Relaxed point defects in Zn2HfO4 (C2/m)

Each is one defect in a periodic cell, named by the atoms that it adds and removes. Nearby atoms may have rearranged, and its site needn't be the most stable one. Unless it was free, the lattice is the bulk crystal's, which may come from another functional.

Zn in place of one O atom (Hf9O35Zn19, charge -3, atomic moments summing to 0.6 μB), loosely relaxed in r2SCAN:
63
Lattice="0 9.7442 0 7.0482 4.8721 -5.011 -9.4986 0 -4.9119" pbc="T T T"
O -1.383 8.108 -8.206
O -1.377 11.371 -8.206
O -1.845 4.869 -8.113
Zn 0.646 8.049 -7.961
Zn 0.651 11.42 -7.952
Zn -4.941 3.244 -7.895
Zn -4.935 6.5 -7.899
Zn 0.981 4.867 -7.73
Zn -4.881 9.744 -7.731
Zn -1.564 6.47 -7.06
O -4.049 8.035 -7.126
O -4.037 11.453 -7.139
Zn -1.567 13.009 -7.064
Zn -1.527 9.739 -7.009
O 0.532 9.736 -6.825
O -5.034 4.872 -6.735
O 0.434 6.509 -6.663
O 0.432 12.974 -6.67
Zn -6.919 8.181 -6.582
Zn -6.915 11.316 -6.583
O -8.513 4.87 -5.603
O 2.592 4.874 -5.649
O 2.622 8.078 -5.632
O 2.619 11.417 -5.634
O -2.677 3.346 -5.494
O -2.677 6.405 -5.487
O -2.66 9.749 -5.438
Hf 6.885 4.871 -5.083
Hf -3.867 8.067 -5.107
Hf -3.871 11.433 -5.114
Hf 6.853 8.113 -4.991
Zn -5.976 9.751 -5.008
Hf 6.846 11.371 -4.98
Hf 1.5 3.224 -4.87
Hf -3.934 4.875 -4.933
Hf 1.503 6.523 -4.869
Hf 1.554 9.745 -4.922
O 5.664 6.467 -4.538
O 5.71 9.736 -4.501
O 5.664 13.014 -4.534
O -5.044 3.279 -4.287
O -5.051 6.469 -4.291
O 0.385 8.149 -4.262
O 0.378 11.34 -4.272
O 0.422 4.873 -4.185
O -3.004 1.648 -3.195
O -3.001 8.097 -3.19
O 2.656 9.754 -3.242
O 2.553 3.184 -3.05
O -3.055 4.874 -3.059
O 2.559 6.573 -3.046
Zn -0.929 1.625 -2.892
Zn -1.009 4.873 -2.941
Zn -0.927 8.117 -2.887
Zn -3.238 9.745 -2.142
Zn -3.157 3.211 -2.021
Zn -3.153 6.533 -2.015
O -1.148 3.271 -1.851
Zn 2.402 4.878 -1.944
O -1.23 9.743 -1.876
O -1.146 6.472 -1.845
O 0.8 1.662 -0.86
O 0.801 8.071 -0.854

Hf in place of one O atom (Hf10O35Zn18, charge +2), loosely relaxed in r2SCAN:
63
Lattice="0 9.7442 0 7.0482 4.8721 -5.011 -9.4986 0 -4.9119" pbc="T T T"
O -1.437 4.894 -8.369
O -1.354 8.098 -8.187
O -1.351 11.383 -8.197
Zn -4.797 9.12 -7.939
Zn 0.671 11.388 -7.881
Zn -4.815 3.449 -7.781
Zn 0.669 8.141 -7.821
Zn -4.799 6.762 -7.721
Zn 1.346 4.955 -7.534
Zn -1.485 6.432 -7.092
Zn -1.487 13.059 -7.134
Zn -1.608 9.748 -7.049
O -5.016 5.026 -6.697
O 0.414 9.772 -6.702
O 0.458 13.015 -6.7
O 0.436 6.54 -6.64
O -3.079 3.152 -6.009
O -5.725 11.071 -5.855
O 2.686 4.894 -5.829
O 2.728 8.114 -5.755
O -3.092 9.755 -5.758
O 2.714 11.394 -5.8
O -8.434 1.439 -5.664
O -2.813 6.438 -5.724
O -8.386 4.865 -5.644
O -8.472 8.341 -5.616
O -5.912 8.336 -5.444
Hf 6.583 4.849 -5.103
Hf -3.957 7.977 -5.105
Hf 1.675 9.751 -5.068
Hf -3.965 1.713 -4.951
Hf 1.61 6.526 -4.951
Hf 1.628 12.992 -4.998
Hf -3.928 4.861 -4.903
Hf -6.97 9.829 -4.861
O 5.781 6.532 -4.466
O 5.956 9.763 -4.376
O 0.581 4.855 -4.26
O 5.802 12.895 -4.328
O 0.592 8.172 -4.217
O 0.653 11.366 -4.157
O -4.97 3.321 -4.085
O -4.901 6.367 -4.051
O -2.887 8.105 -3.354
O -2.83 1.674 -3.276
O -2.701 4.822 -3.251
O 2.77 9.715 -3.256
O 2.756 3.288 -3.194
O 2.621 6.485 -3.169
Zn -0.899 8.092 -3.085
Zn -0.835 1.629 -3.002
Zn -0.731 4.879 -2.906
Zn -3.125 9.734 -2.289
Zn 2.275 11.384 -2.349
Zn -3.035 6.474 -2.177
Zn 2.247 8.095 -2.222
Zn -2.964 3.265 -2.054
Zn 2.488 4.909 -2.014
O -1.143 9.714 -1.953
O -0.975 6.549 -1.856
O -0.935 3.214 -1.845
Hf -0.009 3.248 -0.012
Hf -0.005 6.466 -0.032

Hf in place of one O atom (Hf10O35Zn18, charge +4), loosely relaxed in r2SCAN:
63
Lattice="0 9.7442 0 7.0482 4.8721 -5.011 -9.4986 0 -4.9119" pbc="T T T"
Hf -2.473 8.161 -9.842
Hf -2.467 11.337 -9.845
O -3.616 6.555 -9.067
O -3.585 9.744 -9.086
O -3.615 12.934 -9.071
O -1.159 4.868 -8.481
O -1.324 8.114 -8.151
O -1.322 11.376 -8.151
Zn 1.225 4.879 -7.874
Zn 0.688 8.13 -7.93
Zn 0.691 11.363 -7.931
Zn -4.994 9.745 -7.797
Zn -4.962 3.19 -7.683
Zn -4.965 6.562 -7.68
Zn -1.405 6.395 -7.148
Zn -1.406 13.091 -7.143
Zn -1.529 9.745 -7.003
O 0.559 6.472 -6.811
O 0.562 13.023 -6.816
O -5.073 4.873 -6.655
O 0.493 9.745 -6.749
O -5.392 8.359 -6.297
O -5.395 11.12 -6.298
O -2.859 3.234 -5.859
O -2.855 6.501 -5.859
O 2.68 4.874 -5.746
O -2.926 9.744 -5.659
O 2.707 11.355 -5.652
O -8.312 1.455 -5.611
O -8.431 4.873 -5.569
O 2.709 8.138 -5.65
O -8.308 8.277 -5.613
Hf -6.811 9.739 -5.402
Hf 1.597 9.746 -5.064
Hf -3.819 1.741 -4.976
Hf 1.573 6.461 -5.044
Hf -3.809 7.999 -4.981
Hf 1.571 13.028 -5.045
Hf -3.929 4.871 -4.927
Hf 6.7 4.875 -4.908
O 0.473 4.871 -4.3
O -4.962 3.278 -4.196
O -4.957 6.463 -4.194
O 0.505 8.104 -4.182
O 0.507 11.385 -4.18
O -2.919 1.64 -3.163
O 2.633 3.318 -3.215
O -2.786 4.869 -3.184
O 2.629 6.428 -3.214
O -2.919 8.103 -3.166
O 2.503 9.746 -3.054
Zn -0.949 1.628 -2.958
Zn -0.949 8.112 -2.958
Zn -0.782 4.87 -2.878
Zn 1.79 7.967 -2.516
Zn 1.795 11.526 -2.508
Zn -3.077 9.742 -2.09
Zn -3.021 3.292 -2
Zn 2.42 4.873 -1.983
Zn -3.022 6.448 -2.002
O -0.972 3.204 -1.753
O -0.974 6.535 -1.754
O -1.068 9.741 -1.778

Hf in place of one O atom (Hf10O35Zn18, charge +6), loosely relaxed in r2SCAN:
63
Lattice="0 9.7442 0 7.0482 4.8721 -5.011 -9.4986 0 -4.9119" pbc="T T T"
Hf -2.346 8.134 -9.789
Hf -2.345 11.35 -9.791
O -3.36 13.275 -8.952
O -3.354 6.214 -8.947
O -1.422 8.028 -7.952
Zn 0.595 8.068 -8.037
Zn -5.03 9.744 -8.046
Zn 0.593 11.42 -8.037
O -1.425 11.461 -7.953
Zn 0.953 4.872 -7.818
Hf -3.055 4.868 -7.318
Zn -1.532 9.744 -7.027
O -4.903 4.87 -6.853
O 0.579 6.448 -6.857
O -5.036 8.137 -6.876
O 0.59 9.744 -6.945
O -5.039 11.35 -6.878
O 0.576 13.041 -6.857
Zn -1.107 7.149 -6.118
Zn -1.107 12.335 -6.116
O -2.831 3.446 -5.823
O -2.828 6.29 -5.821
O 2.69 4.871 -5.735
O -2.833 9.745 -5.632
O -8.337 1.587 -5.507
O 2.67 8.134 -5.528
O -8.336 8.158 -5.506
O 2.67 11.356 -5.527
O -8.271 4.871 -5.419
Hf -4.045 8.152 -5.067
Hf 1.473 9.744 -5.088
Hf -4.042 11.339 -5.07
Hf 1.574 3.291 -4.987
Hf 1.575 6.452 -4.988
O 0.1 7.993 -4.664
O 0.1 11.49 -4.664
Hf -4.044 4.872 -4.565
O -5.144 3.232 -4.39
O -5.143 6.511 -4.386
O -5.137 9.744 -4.416
O 0.399 4.871 -4.265
O 5.975 9.743 -4.299
O -3.02 1.724 -3.235
Zn 4.413 6.669 -3.237
O -3.02 8.022 -3.234
O 2.331 9.744 -3.178
Zn 4.41 12.815 -3.243
Zn -0.997 1.76 -3.093
O 2.491 3.26 -3.133
O 2.493 6.482 -3.133
Zn -0.997 7.983 -3.094
O -2.91 4.872 -2.971
Zn -0.803 4.871 -2.745
Zn -3.159 9.744 -2.252
O -1.074 9.743 -2.113
Zn 2.41 4.871 -2.001
Zn 2.427 8.15 -2.007
Zn 2.428 11.337 -2.005
Zn -3.03 3.2 -1.856
Zn -3.03 6.543 -1.856
O -1 3.16 -1.668
O -0.999 6.581 -1.67
Hf -0.04 9.743 -0.494

Hf in place of one O atom (Hf10O35Zn18, charge -2), loosely relaxed in r2SCAN:
63
Lattice="0 9.7442 0 7.0482 4.8721 -5.011 -9.4986 0 -4.9119" pbc="T T T"
Hf -2.456 8.134 -9.793
Hf -2.408 11.401 -9.796
O -3.401 9.774 -9.006
Zn 0.572 7.161 -8.259
O -1.32 8.039 -8.102
O -1.92 4.866 -7.989
O -1.381 11.445 -8.043
Zn 0.637 11.502 -7.847
Zn -4.743 9.754 -7.66
Zn -4.934 3.068 -7.498
Zn -5.046 6.634 -7.543
Zn -1.507 9.689 -6.977
Zn -1.567 6.424 -6.905
Zn -1.507 13.075 -6.899
O 0.419 9.853 -6.815
O 0.499 13.203 -6.734
O -5.216 4.857 -6.645
O -5.405 8.297 -6.451
O 0.235 6.517 -6.324
O -5.421 11.155 -6.341
O 2.704 7.99 -5.979
O 2.665 11.501 -6.047
O -3.157 6.548 -5.883
O -3.143 3.157 -5.849
O -3.08 9.74 -5.774
O -8.388 4.879 -5.536
O 2.923 4.889 -5.466
Hf 1.739 9.721 -5.372
O -8.571 1.43 -5.254
O -8.445 8.352 -5.276
Hf -7.046 9.817 -5.32
Hf 1.706 13.042 -5.052
Hf 1.678 6.476 -5.018
Hf -4.031 4.853 -4.929
Hf -3.99 8.097 -4.873
Hf -4.083 1.613 -4.719
Hf 6.447 4.907 -4.727
O 0.687 11.312 -4.29
O 5.627 6.691 -4.182
O 0.705 8.299 -4.207
O 5.683 12.813 -4.2
O 0.634 4.814 -4.149
O -5.021 6.457 -4.109
O -4.979 3.383 -3.99
O 3.238 9.797 -3.985
O -2.478 1.795 -3.465
O -2.57 8.019 -3.407
O -2.678 4.911 -3.303
O 2.617 3.132 -3.154
O 2.481 6.597 -3.082
Zn -5.586 9.64 -3.118
Zn -0.642 1.562 -2.873
Zn -0.697 8.244 -2.885
Zn -0.714 4.886 -2.846
Zn 2.126 8.499 -2.684
Zn 2.111 11.017 -2.747
Zn -3.274 9.82 -2.368
Zn -2.926 3.23 -2.217
Zn -2.875 6.546 -2.157
Zn 2.289 4.829 -2.138
O -0.86 6.56 -1.757
O -0.89 3.234 -1.745
O -1.205 9.766 -1.706

Hf in place of one O atom (Hf10O35Zn18, charge -4), loosely relaxed in r2SCAN:
63
Lattice="0 9.7442 0 7.0482 4.8721 -5.011 -9.4986 0 -4.9119" pbc="T T T"
Hf -2.399 11.326 -9.894
O -3.375 13.092 -8.974
O -3.192 6.039 -8.886
O -1.291 11.196 -8.275
O -1.364 8.158 -8.167
Zn -5.057 9.597 -8.065
Zn -5.029 3.048 -7.993
Zn 0.568 11.586 -7.878
Zn 0.681 8.279 -7.829
Hf -2.801 4.696 -7.292
Zn -0.817 6.266 -7.305
Zn -1.501 9.779 -7.009
Zn -0.422 3.901 -6.939
O -4.923 4.719 -6.766
O 0.996 6.661 -6.797
O -4.929 11.233 -6.792
O 1.45 13.014 -6.816
O 0.565 9.877 -6.74
O -5 8.203 -6.629
Zn -6.906 10.966 -6.36
O -2.997 6.229 -5.682
O -3.027 3.318 -5.612
O -2.729 9.7 -5.575
O 2.588 8.278 -5.49
O 2.784 4.978 -5.379
O 2.774 11.314 -5.289
Hf -3.853 7.979 -5.039
Hf -3.905 11.348 -4.994
Hf 1.532 6.544 -4.872
Hf 6.842 8.108 -4.879
Hf 1.581 3.278 -4.782
Hf -4.266 4.82 -4.751
Hf 1.419 9.804 -4.821
O -5.303 3.113 -4.347
O -5.263 6.533 -4.345
O 0.27 8.117 -4.268
O 5.881 9.896 -4.307
O 0.273 11.483 -4.291
Zn -6.853 9.681 -4.224
O -4.909 9.661 -4.153
O 0.405 4.936 -4.142
Zn 4.436 7.066 -3.868
O -3.068 1.644 -3.1
O 2.618 6.534 -3.079
O -3.028 8.012 -3.127
O 2.438 9.731 -3.072
O 2.568 3.208 -3.028
O -3.187 4.854 -3.025
Zn -1.028 1.678 -2.858
Zn -1.01 4.911 -2.853
Zn -1.049 8.085 -2.878
Zn -4.007 9.631 -2.303
Zn 2.517 4.889 -1.99
Zn -3.237 6.496 -1.864
Zn 2.572 8.109 -1.865
O -1.006 9.742 -1.892
Zn -3.181 3.187 -1.843
O -1.229 3.329 -1.756
O -1.232 6.488 -1.714
O 0.759 1.905 -1.018
O 0.927 7.941 -0.986
O 1.025 4.821 -0.766
Hf 0.237 9.786 -0.366

Hf in place of one O atom (Hf10O35Zn18, charge +3, atomic moments summing to 0.7 μB), loosely relaxed in r2SCAN:
63
Lattice="0 9.7442 0 7.0482 4.8721 -5.011 -9.4986 0 -4.9119" pbc="T T T"
Hf -2.466 11.322 -9.899
O -1.34 4.878 -8.405
O -1.347 8.095 -8.176
O -1.343 11.386 -8.176
Zn -4.891 9.26 -7.879
Zn -4.886 6.667 -7.785
Zn 0.661 8.127 -7.846
Zn 0.664 11.368 -7.847
Zn -4.808 3.413 -7.723
Zn 1.33 4.885 -7.604
Zn -1.477 6.415 -7.114
Zn -1.614 9.742 -7.052
Zn -1.471 13.07 -7.128
O -5.06 5.018 -6.67
O 0.456 6.499 -6.694
O 0.405 9.747 -6.698
O 0.461 13.003 -6.686
O -3.084 3.188 -6.024
O -5.688 11.099 -5.922
O 2.67 4.886 -5.84
O -2.876 6.497 -5.794
O 2.711 8.117 -5.763
O -5.743 8.396 -5.797
O -3.1 9.747 -5.777
O 2.705 11.381 -5.776
O -8.398 1.436 -5.65
O -8.399 4.869 -5.628
O -8.416 8.311 -5.604
Hf 1.654 9.751 -5.085
Hf -3.945 1.731 -4.971
Hf 6.631 4.849 -5.045
Hf 1.597 6.505 -5.004
Hf -3.908 7.997 -4.996
Hf -6.91 9.772 -4.991
Hf 1.626 12.996 -4.989
Hf -9.481 3.246 -4.914
Hf -3.964 4.885 -4.9
O 5.837 6.536 -4.367
O 5.971 9.731 -4.265
O 5.829 12.907 -4.284
O 0.582 4.863 -4.242
O 0.595 8.146 -4.176
O -4.961 3.323 -4.087
O -4.941 6.417 -4.067
O 0.651 11.364 -4.136
O -2.834 1.665 -3.279
O -2.711 4.858 -3.261
O -2.879 8.112 -3.263
O 2.766 3.302 -3.203
O 2.649 6.479 -3.21
O 2.729 9.716 -3.245
Zn -0.843 1.637 -2.99
Zn -0.893 8.096 -3.028
Zn -0.738 4.877 -2.897
Zn 2.033 8.073 -2.368
Zn 2.22 11.416 -2.378
Zn -3.081 9.767 -2.22
Zn -2.986 3.28 -2.076
Zn -3.005 6.461 -2.1
Zn 2.448 4.906 -2.031
O -1.103 9.728 -1.899
O -0.961 3.216 -1.815
O -0.97 6.539 -1.811

Hf in place of one O atom (Hf10O35Zn18, charge +1, atomic moments summing to 0.7 μB), loosely relaxed in r2SCAN:
63
Lattice="0 9.7442 0 7.0482 4.8721 -5.011 -9.4986 0 -4.9119" pbc="T T T"
O -1.553 4.889 -8.373
O -1.348 8.086 -8.179
O -1.339 11.396 -8.193
Zn -4.801 9.118 -7.93
Zn 0.674 11.402 -7.887
Zn 0.672 8.126 -7.824
Zn -4.799 3.387 -7.707
Zn -4.809 6.762 -7.693
Zn 1.353 4.996 -7.628
Zn -1.475 6.412 -7.082
Zn -1.601 9.748 -7.058
Zn -1.471 13.074 -7.125
O -5.027 5.021 -6.69
O 0.421 9.773 -6.716
O 0.497 13.049 -6.723
O 0.449 6.534 -6.62
O -3.099 3.13 -6.032
O -5.746 11.089 -5.865
O 2.769 4.907 -5.762
O 2.748 8.12 -5.764
O -3.1 9.754 -5.805
O 2.734 11.385 -5.814
O -2.843 6.465 -5.743
O -8.375 4.863 -5.613
O -5.964 8.284 -5.351
Hf 6.514 4.839 -5.092
Hf -3.987 8.008 -5.06
Hf 1.674 9.749 -5.073
Hf 1.651 6.518 -4.954
Hf 7.034 8.113 -5.011
Hf 1.688 13.013 -5.023
Hf -3.991 1.674 -4.929
Hf -3.91 4.858 -4.914
Hf -7.021 9.847 -4.88
O 5.742 6.549 -4.459
O 0.605 4.848 -4.272
O 5.956 9.764 -4.35
O 5.748 12.87 -4.329
O 0.601 8.177 -4.233
O 0.672 11.379 -4.172
O -4.961 3.325 -4.079
O -4.879 6.345 -4.022
O -2.819 8.047 -3.371
O -2.753 1.745 -3.325
O -2.668 4.818 -3.276
O 2.778 9.72 -3.279
O 2.759 3.277 -3.179
O 2.587 6.499 -3.134
Zn -0.861 8.096 -3.058
Zn -0.806 1.631 -2.995
Zn -0.703 4.876 -2.92
Zn -3.214 9.75 -2.423
Zn 2.236 11.367 -2.353
Zn -3.011 6.46 -2.189
Zn 2.28 8.117 -2.172
Zn -2.943 3.268 -2.066
Zn 2.478 4.9 -2.011
O -1.192 9.724 -1.957
O -0.946 6.525 -1.853
O -0.912 3.232 -1.839
O 1.01 1.462 -0.752
O 0.959 8.33 -0.706
Hf -0.007 6.475 -0.021

Hf in place of one O atom (Hf10O35Zn18, charge +5, atomic moments summing to 0.6 μB), loosely relaxed in r2SCAN:
63
Lattice="0 9.7442 0 7.0482 4.8721 -5.011 -9.4986 0 -4.9119" pbc="T T T"
Hf -2.498 8.169 -9.85
Hf -2.49 11.331 -9.856
O -3.603 9.746 -9.084
O -3.582 6.539 -9.034
O -3.579 12.952 -9.044
O -1.05 4.869 -8.514
O -1.299 8.134 -8.186
O -1.298 11.355 -8.187
Zn 0.71 8.164 -7.977
Zn 0.712 11.327 -7.979
Zn -4.989 9.746 -7.776
Zn -4.967 3.226 -7.72
Zn 1.09 4.873 -7.676
Zn -4.97 6.541 -7.697
Zn -1.401 6.427 -7.2
Zn -1.401 13.06 -7.197
Zn -1.497 9.746 -7.017
O 0.57 6.531 -6.825
O 0.53 9.745 -6.754
O 0.57 12.959 -6.827
O -5.075 4.873 -6.647
O -5.361 8.372 -6.246
O -5.366 11.098 -6.237
O -2.802 3.275 -5.875
O -2.795 6.463 -5.869
O 2.616 4.873 -5.788
O -2.881 9.745 -5.661
O -8.326 1.454 -5.624
O -8.462 4.874 -5.59
O 2.716 8.137 -5.602
O -8.322 8.276 -5.624
O 2.715 11.355 -5.603
Hf -6.833 9.739 -5.456
Hf 1.594 9.744 -5.057
Hf -3.739 1.775 -5.028
Hf 1.559 6.471 -5.02
Hf -3.73 7.966 -5.03
Hf 1.556 13.016 -5.02
Hf -3.915 4.869 -4.922
Hf 6.719 4.879 -4.924
O 0.451 4.871 -4.306
O -4.928 3.26 -4.223
O -4.923 6.482 -4.221
O 0.488 8.11 -4.174
O 0.489 11.377 -4.171
O -2.96 1.619 -3.169
O 2.63 3.325 -3.213
O -2.812 4.871 -3.161
O 2.628 6.417 -3.215
O -2.959 8.126 -3.17
Zn -0.98 1.625 -2.961
Zn -0.979 8.12 -2.96
Zn -0.809 4.871 -2.879
O 2.487 9.743 -2.943
Zn 1.747 7.935 -2.52
Zn 1.752 11.552 -2.515
Zn -3.075 9.744 -2.061
Zn -3.049 3.285 -1.992
Zn 2.426 4.872 -1.952
Zn -3.05 6.458 -1.993
O -0.998 3.193 -1.756
O -1.001 6.548 -1.758
O -1.09 9.743 -1.762

Hf in place of one O atom (Hf10O35Zn18, charge -1, atomic moments summing to 0.7 μB), loosely relaxed in r2SCAN:
63
Lattice="0 9.7442 0 7.0482 4.8721 -5.011 -9.4986 0 -4.9119" pbc="T T T"
Hf -2.458 8.135 -9.804
Hf -2.39 11.408 -9.797
O -3.41 9.777 -9.026
O -1.328 8.037 -8.113
O -1.923 4.871 -7.965
O -1.383 11.431 -8.039
Zn 0.643 11.464 -7.885
Zn -4.774 9.773 -7.715
Zn -4.998 3.082 -7.587
Zn -5.048 6.669 -7.543
Zn -1.495 9.678 -6.989
Zn -1.511 6.425 -6.915
O 0.436 9.826 -6.857
Zn -1.479 13.073 -6.925
O 0.501 13.162 -6.76
O -5.154 4.855 -6.668
O 0.342 6.443 -6.466
O -5.39 8.362 -6.399
O -5.37 11.165 -6.357
O 2.683 7.981 -5.955
O 2.641 11.488 -6.017
O -3.061 6.57 -5.827
O -3.009 3.189 -5.748
O -3.016 9.768 -5.724
O 2.859 4.872 -5.567
O -8.382 4.879 -5.537
Hf 1.699 9.704 -5.375
O -8.566 1.43 -5.272
O -8.406 8.361 -5.262
Hf -6.997 9.838 -5.335
Hf 1.648 13.021 -5.052
Hf 1.654 6.467 -5.02
Hf -4.005 4.885 -4.921
Hf -3.931 8.104 -4.882
Hf -3.997 1.699 -4.799
Hf 6.485 4.916 -4.714
O 0.614 11.306 -4.296
O 0.599 4.825 -4.185
O 5.635 6.697 -4.173
O 0.654 8.253 -4.232
O 5.696 12.815 -4.203
O -5.015 6.483 -4.149
O -4.959 3.399 -4.023
O 3.181 9.779 -3.969
Zn -6.497 2.319 -3.384
O -2.641 1.697 -3.285
O -2.69 4.916 -3.265
O -2.627 8.053 -3.323
O 2.569 3.142 -3.153
O 2.5 6.595 -3.077
Zn -5.655 9.642 -3.049
Zn -0.706 1.55 -2.868
Zn -0.706 8.226 -2.867
Zn -0.709 4.894 -2.841
Zn 2.036 11.019 -2.754
Zn 2.071 8.488 -2.68
Zn -3.23 9.746 -2.308
Zn -2.924 3.276 -2.144
Zn 2.323 4.844 -2.104
Zn -2.877 6.529 -2.096
O -0.898 3.229 -1.765
O -0.864 6.558 -1.753
O -1.178 9.746 -1.688

Hf in place of one O atom (Hf10O35Zn18, charge -3, atomic moments summing to 0.7 μB), loosely relaxed in r2SCAN:
63
Lattice="0 9.7442 0 7.0482 4.8721 -5.011 -9.4986 0 -4.9119" pbc="T T T"
Hf -2.395 11.245 -9.841
Hf -2.71 8.01 -9.732
O -3.497 13.083 -9.064
O -3.06 6.019 -8.789
O -1.341 11.274 -8.159
O -1.4 8.066 -8.108
Zn 0.605 8.129 -7.962
Zn -0.491 13.895 -7.872
Zn -4.953 9.689 -7.843
Zn 0.572 11.412 -7.811
Hf -3.023 4.597 -7.313
Zn -1.493 9.727 -7.01
Zn -1.133 6.294 -6.926
O -4.438 11.357 -6.929
O 0.573 9.722 -6.761
O -5.012 4.677 -6.684
O 0.742 6.659 -6.736
O 0.7 12.963 -6.709
Zn -7.045 11.346 -6.629
O -5.167 8.347 -6.414
O -3.037 6.335 -5.685
O -2.831 3.474 -5.571
O -8.428 4.776 -5.57
O 2.676 4.86 -5.512
O 2.618 8.157 -5.496
O -2.651 9.655 -5.533
O 2.66 11.358 -5.436
Hf -3.765 11.413 -5.026
Hf 1.443 3.238 -4.907
Hf 1.477 6.466 -4.928
Hf -3.869 8.074 -4.938
Hf 1.441 9.746 -4.859
Zn -6.498 10.006 -4.754
Hf -4.202 4.898 -4.686
O -5.1 3.133 -4.259
O 5.871 9.799 -4.285
O 0.324 4.885 -4.214
O -5.207 6.566 -4.203
O 0.331 8.094 -4.19
O 0.287 11.36 -4.245
O -4.728 9.826 -4.045
Zn 4.335 7.094 -3.92
Zn 4.351 12.725 -3.215
O -2.852 1.715 -3.122
O 2.6 6.438 -3.129
O -2.997 8.017 -3.063
O 2.522 9.764 -3.123
O 2.462 3.156 -3.036
O -3.109 4.898 -2.993
Zn -0.98 4.898 -2.832
Zn -0.985 8.074 -2.816
Zn -0.866 1.662 -2.693
Zn -3.429 9.779 -2.199
Zn 2.496 8.063 -2.045
Zn -3.154 3.224 -1.88
Zn 2.502 4.845 -1.939
Zn -3.141 6.499 -1.82
O -1.211 3.387 -1.673
O -1.163 6.467 -1.677
O -1.197 9.663 -1.715
O 0.579 1.763 -1.071
O 0.983 7.883 -0.947
Hf 0.238 9.645 -0.27

Hf in place of one Zn atom (Hf10O36Zn17, charge +2), loosely relaxed in r2SCAN:
63
Lattice="0 9.7442 0 7.0482 4.8721 -5.011 -9.4986 0 -4.9119" pbc="T T T"
O -3.475 6.465 -9.162
O -3.475 13.021 -9.162
O -1.209 4.871 -8.121
O -1.407 8.162 -8.145
O -1.407 11.326 -8.147
Zn 0.597 8.202 -7.977
Zn 0.598 11.284 -7.977
Zn -4.852 3.251 -7.866
Zn -4.852 6.489 -7.866
Zn -4.88 9.743 -7.922
Hf 0.804 4.872 -7.624
Zn -1.682 6.558 -7.098
Zn -1.685 12.929 -7.099
Zn -1.541 9.744 -6.964
O 0.42 6.607 -6.755
O -4.993 8.129 -6.756
O 0.501 9.742 -6.769
O -4.994 11.355 -6.756
O 0.418 12.878 -6.756
O -5.004 4.87 -6.736
O 2.318 4.87 -6.052
O -8.348 1.636 -5.616
O -2.844 3.263 -5.624
O -8.358 4.873 -5.603
O -2.844 6.48 -5.625
O -8.349 8.111 -5.617
O 2.639 8.089 -5.634
O -2.842 9.745 -5.595
O 2.637 11.397 -5.633
Hf -3.926 8.087 -4.981
Hf 1.557 9.741 -4.977
Hf -3.928 11.399 -4.981
Hf 1.478 3.187 -4.874
Hf -3.997 4.871 -4.921
Hf 1.48 6.555 -4.876
O 5.916 9.742 -4.375
O -5.113 3.225 -4.283
O 0.381 4.87 -4.301
O -5.112 6.515 -4.282
O 0.389 8.135 -4.266
O 0.391 11.345 -4.267
O -5.146 9.743 -4.221
O 2.612 3.279 -3.201
O 2.612 6.464 -3.2
O 2.589 9.743 -3.181
O -2.97 1.625 -3.139
O -2.985 4.872 -3.114
O -2.971 8.119 -3.138
Zn -0.937 1.623 -2.922
Zn -0.951 4.872 -2.938
Zn -0.938 8.121 -2.92
Zn -3.1 3.243 -1.992
Zn 2.489 4.87 -1.996
Zn -3.101 6.499 -1.991
Zn 2.487 8.12 -2.039
Zn -3.058 9.744 -2.017
Zn 2.487 11.365 -2.04
O -1.063 3.24 -1.805
O -1.065 6.502 -1.805
O -1.071 9.744 -1.764
Hf 0 3.261 -0.034
Hf -0.001 6.481 -0.034
Hf 0.054 9.744 -0.045
